Relaxed crystal structures

Sr2CoSbO6 (C2/m), no spin, relaxed in r2SCAN+U:
{"group": "C2/m", "cell": {"a": 9.521, "b": 5.491, "c": 5.543, "beta": 125.53}, "sites": [["Sr", "4i", 0.2508, 0, 0.7527], ["Co", "2a", 0, 0, 0], ["Sb", "2d", 0, 0.5, 0.5], ["O", "4i", 0.2479, 0, 0.2973], ["O", "8j", 0.026, 0.2479, 0.7778]]}

Sr2CoTeO6 (P21/c), relaxed in r2SCAN+U:
{"group": "P2_1/n", "cell": {"a": 5.655, "b": 5.622, "c": 7.945, "beta": 90.11}, "sites": [["Sr", "4e", 0.997, 0.0151, 0.2503], ["Co", "2c", 0, 0.5, 0], ["Te", "2b", 0.5, 0, 0], ["O", "4e", 0.0564, 0.4936, 0.2609], ["O", "4e", 0.7153, 0.2625, 0.0296], ["O", "4e", 0.2398, 0.2175, 0.9707]]}

SrCoGe2O6 (C2/c), relaxed in r2SCAN+U:
{"group": "C2/c", "cell": {"a": 10.263, "b": 9.272, "c": 5.501, "beta": 105.52}, "sites": [["Sr", "4e", 0, 0.3055, 0.25], ["Co", "4e", 0, 0.9082, 0.25], ["Ge", "8f", 0.2811, 0.0962, 0.2111], ["O", "8f", 0.107, 0.0839, 0.1326], ["O", "8f", 0.3555, 0.2598, 0.3104], ["O", "8f", 0.3548, 0.0201, 0.9795]]}

SrCoSi2O6 (C2/c), relaxed in r2SCAN+U:
{"group": "C2/c", "cell": {"a": 9.864, "b": 9.259, "c": 5.275, "beta": 104.52}, "sites": [["Sr", "4e", 0, 0.3027, 0.25], ["Co", "4e", 0, 0.9057, 0.25], ["Si", "8f", 0.283, 0.0906, 0.2143], ["O", "8f", 0.1152, 0.0812, 0.1399], ["O", "8f", 0.3544, 0.2438, 0.2946], ["O", "8f", 0.3456, 0.0153, 0.9791]]}

SrCo2TeO6 (R3), relaxed in r2SCAN+U:
{"group": "R3", "cell": {"a": 5.404, "c": 14.22}, "sites": [["Sr", "3a", 0, 0, 0.27], ["Co", "3a", 0, 0, 0.0157], ["Co", "3a", 0, 0, 0.8037], ["Te", "3a", 0, 0, 0.5007], ["O", "9b", 0.5659, 1.0014, 0.2409], ["O", "9b", 0.3887, 0.0209, 0.7543]]}

SrCoTi2O6 (R3), relaxed in r2SCAN+U:
{"group": "R3", "cell": {"a": 5.343, "c": 13.717}, "sites": [["Sr", "3a", 0, 0, 0.27], ["Ti", "3a", 0, 0, 0.0213], ["Co", "3a", 0, 0, 0.8023], ["Ti", "3a", 0, 0, 0.5155], ["O", "9b", 0.5566, 0.0101, 0.2505], ["O", "9b", 0.3823, -0.0053, 0.7559]]}

SrCoSi2O6 (C2/c), relaxed in PBEsol:
{"group": "C2/c", "cell": {"a": 9.895, "b": 9.142, "c": 5.236, "beta": 104.71}, "sites": [["Sr", "4e", 0, 0.3014, 0.25], ["Co", "4e", 0, 0.9101, 0.25], ["Si", "8f", 0.2837, 0.0926, 0.2108], ["O", "8f", 0.1153, 0.0809, 0.1378], ["O", "8f", 0.3549, 0.2487, 0.2942], ["O", "8f", 0.3481, 0.0159, 0.9766]]}
